Relaxed structures from a DFT study of La on Mg's site in MgZn7Se8 (F-43m)

They can include metastable forms and reference structures, such as a clean host or a free molecule. Learned potentials proposed many of the starting structures, and made any amorphous part.

A periodic cell (LaMg3Se32Zn28, net moment 1 μB), relaxed in HSE06:
64
Lattice="0 11.4043 0 -11.4043 0 0 0 0 11.4043" pbc="T T T"
Zn -0.019 5.683 0.019
Mg -5.627 5.779 0.034
Zn -5.724 11.387 0.019
Zn -2.988 2.93 0.07
Zn -8.434 2.972 0.129
Zn -8.477 8.419 0.07
Se -1.225 10.182 1.224
Se -4.312 1.416 1.444
Se -1.449 4.264 1.449
Se -9.99 7.094 1.444
Se -4.152 7.255 1.431
Se -7.142 9.957 1.449
Se -7.061 4.345 1.524
Se -9.766 1.641 1.765
Zn -2.731 0.016 2.731
Zn -11.39 8.675 2.731
Zn -5.693 2.848 2.902
Zn -8.558 5.714 2.902
Zn -2.856 5.742 2.856
Zn -5.665 8.551 2.856
Zn -0.069 2.93 2.987
Zn -8.477 11.337 2.987
Se -1.43 7.255 4.151
Se -4.151 9.976 4.151
Se -1.444 1.417 4.312
Se -7.138 1.47 4.322
Se -9.936 4.268 4.322
Se -4.273 4.308 4.274
Se -7.099 7.133 4.274
Se -9.99 9.962 4.312
Mg -0.035 5.779 5.627
Mg -5.627 11.372 5.627
Zn -2.901 2.848 5.693
Zn -5.716 5.691 5.716
Zn -8.558 8.505 5.693
Zn -2.856 8.55 5.664
Zn -0.019 11.387 5.723
Zn -8.589 2.817 5.781
Se -4.322 1.47 7.138
Se -7.148 4.258 7.148
Se -1.524 4.344 7.062
Se -9.937 7.084 7.138
Se -4.273 7.133 7.098
Se -7.062 9.883 7.062
Se -1.449 9.957 7.142
Se -10.033 1.373 7.231
Zn -0.128 2.971 8.435
Zn -8.435 11.277 8.435
Zn -0.07 8.418 8.476
Zn -2.988 11.336 8.476
Zn -5.781 2.817 8.589
Zn -8.589 5.626 8.589
Zn -2.901 5.714 8.558
Zn -5.693 8.505 8.558
Se -1.766 1.64 9.766
Se -9.767 9.641 9.767
Se -4.322 4.268 9.936
Se -7.138 7.084 9.937
Se -7.232 1.373 10.033
Se -10.033 4.175 10.034
Se -1.444 7.094 9.99
Se -4.312 9.962 9.99
La -10.845 0.559 10.848
Zn -2.732 8.675 11.391

A periodic cell (LaMg3Se32Zn28, charge -1), relaxed in HSE06:
64
Lattice="0 11.4043 0 -11.4043 0 0 0 0 11.4043" pbc="T T T"
Zn -2.999 2.958 0.012
Se -4.269 1.404 1.415
Se -1.408 4.27 1.386
Se -9.961 7.112 1.42
Se -7.096 9.96 1.395
Se -7.083 4.293 1.487
Se -4.24 7.129 1.457
Se -1.56 9.775 1.554
Se -9.712 1.666 1.654
Zn -8.515 5.73 2.846
Zn -2.829 5.681 2.847
Zn -5.682 8.539 2.845
Zn -11.391 2.927 2.923
Zn -5.652 2.851 2.85
Zn -11.366 8.471 2.891
Zn -8.458 11.366 2.904
Zn -2.889 11.378 2.873
Se -7.061 1.445 4.234
Se -1.439 1.426 4.219
Se -9.93 4.339 4.247
Se -9.936 9.931 4.237
Se -4.225 4.265 4.276
Se -7.104 7.142 4.272
Se -1.438 7.105 4.269
Se -4.263 9.937 4.265
Zn -8.504 2.878 5.599
Zn -11.383 11.393 5.598
Zn -2.771 2.886 5.743
Zn -5.67 5.704 5.673
Zn -2.842 8.529 5.683
Mg -0.039 5.643 5.774
Zn -8.451 8.609 5.757
Mg -5.788 11.301 5.755
Se -9.925 1.421 6.849
Se -4.293 1.456 7.041
Se -7.118 4.295 7.082
Se -4.243 7.108 7.105
Se -9.935 7.154 7.081
Se -1.406 9.983 7.076
Se -1.337 4.125 7.244
Se -7.259 10.027 7.268
Zn -2.788 5.626 8.45
Zn -5.745 8.581 8.417
Zn -2.972 11.347 8.415
Zn -5.681 2.86 8.488
Zn -8.533 5.751 8.503
Zn -0.007 8.494 8.486
Zn -11.012 2.437 8.889
Zn -9.262 0.729 9.217
Se -1.835 1.669 9.715
Se -4.298 4.329 9.89
Se -1.444 7.108 9.928
Se -7.105 7.162 9.901
Se -9.871 9.757 9.871
Se -4.286 9.933 9.929
Se -7.024 1.477 9.986
Se -9.915 4.389 9.989
La -0.036 0.245 11.319
Zn -8.449 2.946 11.347
Zn -2.892 8.486 11.348
Zn -11.399 5.741 11.369
Mg -5.71 5.739 11.387
Zn -8.504 8.481 11.396
Zn -5.675 11.383 11.361

A periodic cell (LaMg3Se32Zn28, charge +1), relaxed in DD-RSH-CAM:
64
Lattice="0 11.4043 0 -11.4043 0 0 0 0 11.4043" pbc="T T T"
Zn -0.02 5.68 0.02
Mg -5.632 5.773 0.028
Zn -5.727 11.386 0.02
Zn -2.987 2.934 0.062
Zn -8.447 2.96 0.1
Zn -8.472 8.419 0.062
Se -1.273 10.133 1.273
Se -4.313 1.416 1.443
Se -1.446 4.261 1.446
Se -9.99 7.094 1.443
Se -4.174 7.232 1.436
Se -7.146 9.96 1.445
Se -7.065 4.341 1.499
Se -9.758 1.648 1.757
Zn -2.773 0.015 2.773
Zn -11.392 8.633 2.773
Zn -5.702 2.85 2.898
Zn -8.556 5.704 2.898
Zn -2.857 5.734 2.856
Zn -5.673 8.55 2.856
Zn -0.062 2.934 2.986
Zn -8.472 11.344 2.986
Se -1.437 7.232 4.174
Se -4.174 9.969 4.173
Se -1.443 1.416 4.312
Se -7.133 1.465 4.326
Se -9.941 4.274 4.325
Se -4.273 4.303 4.273
Se -7.103 7.133 4.273
Se -9.99 9.963 4.312
Mg -0.028 5.773 5.632
Mg -5.633 11.378 5.632
Zn -2.898 2.85 5.702
Zn -5.718 5.688 5.718
Zn -8.556 8.508 5.702
Zn -2.857 8.55 5.672
Zn -0.02 11.386 5.727
Zn -8.584 2.822 5.77
Se -4.326 1.466 7.132
Se -7.147 4.259 7.147
Se -1.499 4.341 7.065
Se -9.94 7.08 7.132
Se -4.273 7.133 7.103
Se -7.065 9.907 7.065
Se -1.446 9.96 7.145
Se -10.023 1.383 7.22
Zn -0.1 2.959 8.447
Zn -8.447 11.305 8.446
Zn -0.062 8.419 8.471
Zn -2.987 11.344 8.472
Zn -5.77 2.822 8.584
Zn -8.584 5.636 8.584
Zn -2.898 5.704 8.556
Zn -5.702 8.508 8.556
Se -1.757 1.647 9.759
Se -9.759 9.648 9.758
Se -4.326 4.273 9.94
Se -7.132 7.08 9.94
Se -7.22 1.383 10.023
Se -10.023 4.186 10.023
Se -1.444 7.094 9.99
Se -4.313 9.963 9.99
La -10.964 0.441 10.964
Zn -2.773 8.633 11.392

A periodic cell (LaMg3Se32Zn28, charge -1), relaxed in DD-RSH-CAM:
64
Lattice="0 11.4043 0 -11.4043 0 0 0 0 11.4043" pbc="T T T"
Zn -3.008 2.961 0.011
Zn -8.498 8.474 0.001
Se -4.264 1.4 1.419
Se -1.411 4.269 1.382
Se -9.959 7.109 1.425
Se -7.099 9.967 1.396
Se -7.081 4.292 1.48
Se -4.252 7.119 1.457
Se -1.555 9.78 1.555
Se -9.721 1.665 1.663
Zn -5.643 2.854 2.847
Zn -8.508 5.732 2.846
Zn -2.829 5.684 2.845
Zn -5.684 8.543 2.845
Zn -11.398 2.934 2.927
Zn -11.372 8.463 2.892
Zn -8.46 11.371 2.907
Zn -2.895 11.37 2.877
Se -7.05 1.445 4.232
Se -1.437 1.421 4.215
Se -9.932 4.347 4.248
Se -9.946 9.933 4.223
Se -4.222 4.267 4.281
Se -1.439 7.095 4.282
Se -7.101 7.153 4.283
Se -4.279 9.938 4.282
Zn -8.497 2.883 5.587
Zn -11.386 11.387 5.595
Zn -2.761 2.881 5.742
Zn -5.667 5.707 5.673
Zn -2.842 8.533 5.685
Mg -0.03 5.643 5.77
Zn -8.463 8.627 5.754
Mg -5.796 11.31 5.756
Se -9.927 1.423 6.834
Se -4.296 1.454 7.028
Se -7.114 4.292 7.079
Se -4.25 7.117 7.106
Se -9.934 7.155 7.075
Se -1.405 9.989 7.082
Se -1.324 4.132 7.243
Se -7.26 10.038 7.274
Zn -5.745 8.588 8.434
Zn -2.977 11.351 8.418
Zn -5.675 2.858 8.489
Zn -2.789 5.631 8.458
Zn -8.533 5.749 8.502
Zn -0.01 8.487 8.481
Zn -11.012 2.449 8.87
Zn -9.228 0.679 9.158
Se -1.837 1.665 9.724
Se -4.309 4.343 9.899
Se -1.445 7.107 9.933
Se -7.103 7.155 9.906
Se -9.876 9.74 9.877
Se -4.275 9.933 9.94
Se -7.02 1.474 9.986
Se -9.917 4.395 9.99
La -0.021 0.241 11.312
Zn -8.469 2.932 11.336
Zn -11.398 5.742 11.374
Mg -5.717 5.737 11.39
Zn -2.891 8.482 11.357
Zn -5.67 11.385 11.362

A periodic cell (LaMg3Se32Zn28, net moment 1 μB), relaxed in DD-RSH-CAM:
64
Lattice="0 11.4043 0 -11.4043 0 0 0 0 11.4043" pbc="T T T"
Zn -0.017 5.678 0.018
Mg -5.62 5.786 0.031
Zn -5.728 11.389 0.018
Zn -2.99 2.929 0.07
Zn -8.419 2.987 0.139
Zn -8.477 8.416 0.07
Se -1.206 10.2 1.206
Se -4.315 1.413 1.446
Se -1.449 4.26 1.448
Se -9.993 7.091 1.446
Se -4.152 7.254 1.424
Se -7.147 9.958 1.448
Se -7.04 4.366 1.526
Se -9.762 1.645 1.765
Zn -2.726 0.015 2.726
Zn -11.392 8.68 2.726
Zn -5.694 2.846 2.905
Zn -8.56 5.712 2.905
Zn -2.854 5.743 2.854
Zn -5.664 8.552 2.854
Zn -0.07 2.93 2.99
Zn -8.477 11.337 2.99
Se -1.424 7.254 4.152
Se -4.152 9.982 4.152
Se -1.446 1.414 4.315
Se -7.135 1.465 4.333
Se -9.941 4.271 4.333
Se -4.272 4.309 4.273
Se -7.097 7.134 4.273
Se -9.993 9.96 4.315
Mg -0.032 5.786 5.62
Mg -5.62 11.375 5.62
Zn -2.905 2.846 5.695
Zn -5.718 5.688 5.718
Zn -8.56 8.501 5.695
Zn -2.854 8.552 5.663
Zn -0.018 11.389 5.727
Zn -8.597 2.809 5.788
Se -1.525 4.365 7.042
Se -7.041 9.881 7.042
Se -4.333 1.465 7.136
Se -9.942 7.073 7.135
Se -4.273 7.134 7.097
Se -1.449 9.957 7.146
Se -10.039 1.367 7.25
Se -7.152 4.255 7.151
Zn -0.139 2.985 8.421
Zn -8.422 11.267 8.421
Zn -0.07 8.416 8.476
Zn -2.99 11.336 8.477
Zn -5.789 2.81 8.597
Zn -8.597 5.618 8.597
Zn -2.905 5.711 8.56
Zn -5.695 8.501 8.56
Se -1.764 1.643 9.763
Se -9.764 9.641 9.763
Se -4.333 4.27 9.941
Se -7.136 7.073 9.942
Se -7.251 1.368 10.039
Se -10.038 4.155 10.039
Se -1.446 7.091 9.993
Se -4.315 9.96 9.993
La -10.842 0.566 10.842
Zn -2.726 8.68 11.392
